Relaxed structures from a DFT study of these cases:
- a 2-atom Ir cluster on chlorinated monoclinic HfO2(-111), with 2.3 terminal Cl and 6.9 bridging Cl per nm²
- a single Ir adatom on chlorinated monoclinic HfO2(-111), with 2.3 terminal Cl and 6.9 bridging Cl per nm²
- a 3-atom Ir cluster on chlorinated monoclinic HfO2(-111), with 2.3 terminal Cl and 6.9 bridging Cl per nm²

They can include metastable forms and reference structures, such as a clean host or a free molecule. Learned potentials proposed many of the starting structures, and made any amorphous part.

A slab (Cl24Hf36Ir3O60, net moment 1 μB), relaxed in r2SCAN+rVV10 with the first 42 atoms held:
123
Lattice="11.8704 0 0 -4.9449 11.0328 0 0 0 29.8" pbc="T T F"
Cl 4.512 2.11 2
Cl -1.093 5.788 2
Cl 5.172 9.465 2
Cl -0.351 2.509 2.469
Cl 5.914 6.186 2.469
Cl 0.309 9.864 2.469
Cl 7.945 3.608 2.684
Cl 2.34 7.286 2.684
Cl -3.266 10.963 2.684
Cl 7.888 0.628 2.99
Cl 2.283 4.305 2.99
Cl -3.322 7.983 2.99
O 10.39 0.468 4.191
Hf 9.594 2.335 4.177
O 4.785 4.146 4.191
Hf 3.989 6.013 4.177
O -0.82 7.824 4.191
Hf -1.616 9.69 4.177
Hf 3.752 2.41 4.281
Hf -1.853 6.087 4.281
Hf 4.412 9.765 4.281
O 4.139 0.48 4.472
O -1.466 4.158 4.472
O 4.8 7.835 4.472
Hf 6.124 0.074 4.666
Hf 0.519 3.752 4.666
Hf 6.784 7.429 4.666
O 1.78 2.051 4.76
O 8.045 5.728 4.76
O 2.44 9.406 4.76
Hf 0.452 0.42 4.874
Hf 6.717 4.098 4.874
Hf 1.112 7.776 4.874
O 5.896 2.092 5.122
O 0.29 5.77 5.122
O 6.556 9.447 5.122
O -0.585 2.196 5.509
O 5.681 5.874 5.509
O 0.076 9.551 5.509
O 8.383 2.891 5.671
O 2.778 6.569 5.671
O -2.828 10.246 5.671
O 3.75 2.951 6.364
O -1.842 6.604 6.383
O 4.432 10.255 6.389
O 6.62 0.164 6.724
O 1.003 3.886 6.756
O 7.289 7.541 6.756
O 0.221 0.289 6.987
O 6.489 3.975 6.982
O 0.898 7.655 6.973
Hf 5.435 2.023 7.248
Hf -0.172 5.723 7.273
Hf 6.12 9.376 7.274
O 4.185 0.411 7.413
O -1.417 4.091 7.483
O 4.873 7.751 7.466
Hf 0.376 9.665 7.615
Hf -0.304 2.33 7.655
Hf 8.509 3.472 7.701
Hf 6.008 5.973 7.661
Hf 2.939 7.161 7.656
Hf -2.692 10.856 7.66
O 9.665 1.67 7.842
O -1.547 9.067 7.82
Hf 8.404 0.074 7.94
Hf 2.792 3.751 7.95
O 4.077 5.365 7.891
Hf -2.779 7.427 7.981
O 1.706 1.859 8.286
O 8.057 5.495 8.297
O 2.431 9.159 8.291
O 7.207 1.889 8.426
O 1.644 5.644 8.505
O -3.965 9.279 8.514
O 4.424 2.772 8.842
O -1.063 6.582 8.86
O 5.185 10.183 8.899
O 0.584 10.316 9.603
O 6.142 6.582 9.698
O -2.383 10.995 9.727
O -0.261 2.786 9.75
O 8.878 3.479 9.778
O 3.32 7.291 9.787
O 8.063 0.029 10.05
O 2.339 3.738 10.093
O 6.405 3.849 10.13
O -3.191 7.373 10.131
Hf 1.478 1.709 10.412
Hf 7.848 5.309 10.426
Hf 2.221 9.095 10.39
O 0.925 7.49 10.513
O 0.194 0.043 10.566
Hf 7.562 2.041 10.569
Hf 2.158 5.729 10.558
Hf -3.415 9.389 10.565
Hf 4.562 3.334 10.84
O -1.425 9.039 10.763
Hf -1.067 7.097 10.943
Hf 5.145 10.707 10.905
O -2.065 5.323 11.018
O 3.38 1.71 11.115
O 4.105 5.277 11.053
Hf -0.672 10.941 11.082
Hf 4.896 7.126 11.166
Hf -1.454 3.458 11.342
O 4.095 9.04 11.268
O 9.559 1.578 11.357
Cl 0.447 5.224 12.228
Cl 6.704 8.664 12.194
Cl 0.492 2.26 12.642
Cl 0.984 9.735 12.59
Ir 5.964 1.682 12.659
Cl 6.809 5.782 12.737
Ir 7.775 3.572 12.841
Cl -2.594 10.61 12.781
Cl 3.016 6.976 12.918
Ir 8.387 1.175 13.07
Cl -1.778 7.426 13.233
Cl 4.277 3.181 13.436
Cl 5.254 10.881 13.639
Cl 9.823 4.105 13.78
Cl 7.048 0.912 14.896

A slab (Cl24Hf36Ir3O60, net moment 1 μB), relaxed in PBEsol with the first 42 atoms held:
123
Lattice="11.8704 0 0 -4.9449 11.0328 0 0 0 29.8" pbc="T T F"
Cl 4.512 2.11 2
Cl -1.093 5.788 2
Cl 5.172 9.465 2
Cl -0.351 2.509 2.469
Cl 5.914 6.186 2.469
Cl 0.309 9.864 2.469
Cl 7.945 3.608 2.684
Cl 2.34 7.286 2.684
Cl -3.266 10.963 2.684
Cl 7.888 0.628 2.99
Cl 2.283 4.305 2.99
Cl -3.322 7.983 2.99
O 10.39 0.468 4.191
Hf 9.594 2.335 4.177
O 4.785 4.146 4.191
Hf 3.989 6.013 4.177
O -0.82 7.824 4.191
Hf -1.616 9.69 4.177
Hf 3.752 2.41 4.281
Hf -1.853 6.087 4.281
Hf 4.412 9.765 4.281
O 4.139 0.48 4.472
O -1.466 4.158 4.472
O 4.8 7.835 4.472
Hf 6.124 0.074 4.666
Hf 0.519 3.752 4.666
Hf 6.784 7.429 4.666
O 1.78 2.051 4.76
O 8.045 5.728 4.76
O 2.44 9.406 4.76
Hf 0.452 0.42 4.874
Hf 6.717 4.098 4.874
Hf 1.112 7.776 4.874
O 5.896 2.092 5.122
O 0.29 5.77 5.122
O 6.556 9.447 5.122
O -0.585 2.196 5.509
O 5.681 5.874 5.509
O 0.076 9.551 5.509
O 8.383 2.891 5.671
O 2.778 6.569 5.671
O -2.828 10.246 5.671
O 3.75 2.944 6.37
O -1.844 6.6 6.384
O 4.43 10.248 6.389
O 6.617 0.159 6.728
O 1.001 3.885 6.758
O 7.285 7.537 6.756
O 0.219 0.288 6.984
O 6.488 3.973 6.981
O 0.899 7.653 6.972
Hf 5.43 2.017 7.247
Hf -0.176 5.718 7.269
Hf 6.117 9.37 7.269
O 4.183 0.406 7.422
O -1.421 4.088 7.483
O 4.871 7.746 7.473
Hf 0.378 9.665 7.619
Hf -0.303 2.333 7.655
Hf 8.504 3.466 7.698
Hf 6.009 5.974 7.657
Hf 2.932 7.151 7.655
Hf -2.699 10.849 7.658
O 9.662 1.669 7.837
O -1.549 9.065 7.818
Hf 8.408 0.07 7.943
O 4.075 5.361 7.886
Hf 2.792 3.749 7.958
Hf -2.777 7.426 7.985
O 1.703 1.854 8.286
O 8.048 5.492 8.298
O 2.43 9.147 8.3
O 7.209 1.885 8.423
O 1.642 5.643 8.508
O -3.966 9.274 8.508
O 4.427 2.772 8.848
O -1.066 6.577 8.86
O 5.184 10.181 8.894
O 0.575 10.289 9.608
O -0.263 2.784 9.743
O 6.124 6.551 9.704
O -2.393 10.99 9.724
O 8.876 3.486 9.778
O 3.321 7.274 9.791
O 8.059 0.01 10.049
O 2.341 3.735 10.093
O -3.2 7.368 10.13
O 6.403 3.821 10.158
Hf 1.458 1.697 10.407
Hf 7.836 5.298 10.422
Hf 2.217 9.083 10.392
O 0.918 7.493 10.537
O 0.19 0.025 10.578
Hf 7.573 2.023 10.564
Hf 2.155 5.721 10.565
Hf -3.42 9.384 10.565
O -1.433 9.038 10.777
Hf 4.56 3.312 10.853
Hf -1.074 7.095 10.946
Hf 5.138 10.688 10.904
O -2.085 5.331 11.03
O 3.354 1.71 11.116
O 4.092 5.253 11.108
Hf -0.687 10.949 11.077
Hf 4.887 7.105 11.171
O 9.58 1.575 11.314
Hf -1.46 3.463 11.34
O 4.093 9.021 11.279
Cl 0.424 5.204 12.207
Cl 6.705 8.617 12.191
Cl 0.479 2.265 12.631
Cl 0.984 9.853 12.608
Ir 6.013 1.581 12.653
Cl 6.805 5.737 12.739
Ir 7.769 3.536 12.834
Cl -2.615 10.595 12.763
Cl 2.941 6.991 12.876
Ir 8.476 1.167 13.042
Cl -1.694 7.427 13.25
Cl 4.352 3.065 13.428
Cl 5.329 10.88 13.599
Cl 9.805 4.123 13.755
Cl 7.145 0.919 14.858

A slab (Cl24Hf36Ir3O60, net moment 1 μB), relaxed in rev-vdW-DF2 with the first 42 atoms held:
123
Lattice="11.8704 0 0 -4.9449 11.0328 0 0 0 29.8" pbc="T T F"
Cl 4.512 2.11 2
Cl -1.093 5.788 2
Cl 5.172 9.465 2
Cl -0.351 2.509 2.469
Cl 5.914 6.186 2.469
Cl 0.309 9.864 2.469
Cl 7.945 3.608 2.684
Cl 2.34 7.286 2.684
Cl -3.266 10.963 2.684
Cl 7.888 0.628 2.99
Cl 2.283 4.305 2.99
Cl -3.322 7.983 2.99
O 10.39 0.468 4.191
Hf 9.594 2.335 4.177
O 4.785 4.146 4.191
Hf 3.989 6.013 4.177
O -0.82 7.824 4.191
Hf -1.616 9.69 4.177
Hf 3.752 2.41 4.281
Hf -1.853 6.087 4.281
Hf 4.412 9.765 4.281
O 4.139 0.48 4.472
O -1.466 4.158 4.472
O 4.8 7.835 4.472
Hf 6.124 0.074 4.666
Hf 0.519 3.752 4.666
Hf 6.784 7.429 4.666
O 1.78 2.051 4.76
O 8.045 5.728 4.76
O 2.44 9.406 4.76
Hf 0.452 0.42 4.874
Hf 6.717 4.098 4.874
Hf 1.112 7.776 4.874
O 5.896 2.092 5.122
O 0.29 5.77 5.122
O 6.556 9.447 5.122
O -0.585 2.196 5.509
O 5.681 5.874 5.509
O 0.076 9.551 5.509
O 8.383 2.891 5.671
O 2.778 6.569 5.671
O -2.828 10.246 5.671
O 3.749 2.956 6.383
O -1.846 6.609 6.402
O 4.429 10.258 6.406
O 6.623 0.165 6.739
O 1.004 3.888 6.771
O 7.291 7.54 6.773
O 0.216 0.288 7.002
O 6.487 3.974 7
O 0.895 7.654 6.989
Hf 5.432 2.023 7.269
Hf -0.177 5.724 7.295
Hf 6.118 9.376 7.294
O 4.178 0.409 7.422
O -1.426 4.09 7.497
O 4.866 7.749 7.479
Hf 0.378 9.668 7.637
Hf -0.303 2.332 7.675
Hf 8.501 3.463 7.727
Hf 6.011 5.976 7.684
Hf 2.931 7.153 7.676
Hf -2.7 10.849 7.681
O -1.547 9.063 7.848
O 9.663 1.665 7.866
O 4.077 5.361 7.917
Hf 8.402 0.067 7.972
Hf 2.791 3.745 7.979
Hf -2.778 7.42 8.017
O 1.703 1.854 8.312
O 8.053 5.489 8.335
O 2.427 9.153 8.324
O 7.199 1.883 8.466
O 1.639 5.64 8.542
O -3.971 9.272 8.549
O 4.422 2.756 8.884
O -1.065 6.566 8.903
O 5.182 10.169 8.938
O 0.574 10.313 9.639
O 6.13 6.575 9.737
O -0.27 2.788 9.784
O 8.877 3.477 9.825
O 3.323 7.289 9.828
O -2.382 10.995 9.761
O 8.061 0.019 10.098
O 2.333 3.73 10.136
O 6.397 3.833 10.198
O -3.201 7.365 10.186
Hf 2.212 9.091 10.435
Hf 1.463 1.705 10.451
Hf 7.838 5.303 10.474
O 0.187 0.034 10.618
Hf 7.558 2.027 10.629
Hf 2.153 5.722 10.606
O 0.92 7.484 10.575
Hf -3.421 9.387 10.612
O -1.428 9.036 10.819
Hf 4.55 3.318 10.901
Hf -1.072 7.091 11.013
Hf 5.136 10.692 10.959
O -2.076 5.322 11.096
O 4.099 5.265 11.121
Hf -0.673 10.945 11.143
O 3.352 1.706 11.189
Hf 4.892 7.12 11.228
O 4.079 9.03 11.349
O 9.564 1.57 11.414
Hf -1.448 3.453 11.405
Cl 0.456 5.205 12.296
Cl 6.709 8.647 12.263
Ir 5.966 1.645 12.726
Cl 0.495 2.245 12.7
Cl 0.984 9.741 12.656
Cl 6.814 5.771 12.805
Cl -2.599 10.585 12.846
Ir 7.78 3.553 12.916
Cl 3.015 6.96 12.995
Ir 8.412 1.155 13.143
Cl -1.714 7.422 13.324
Cl 4.269 3.159 13.505
Cl 5.292 10.869 13.714
Cl 9.836 4.104 13.86
Cl 7.074 0.879 14.976
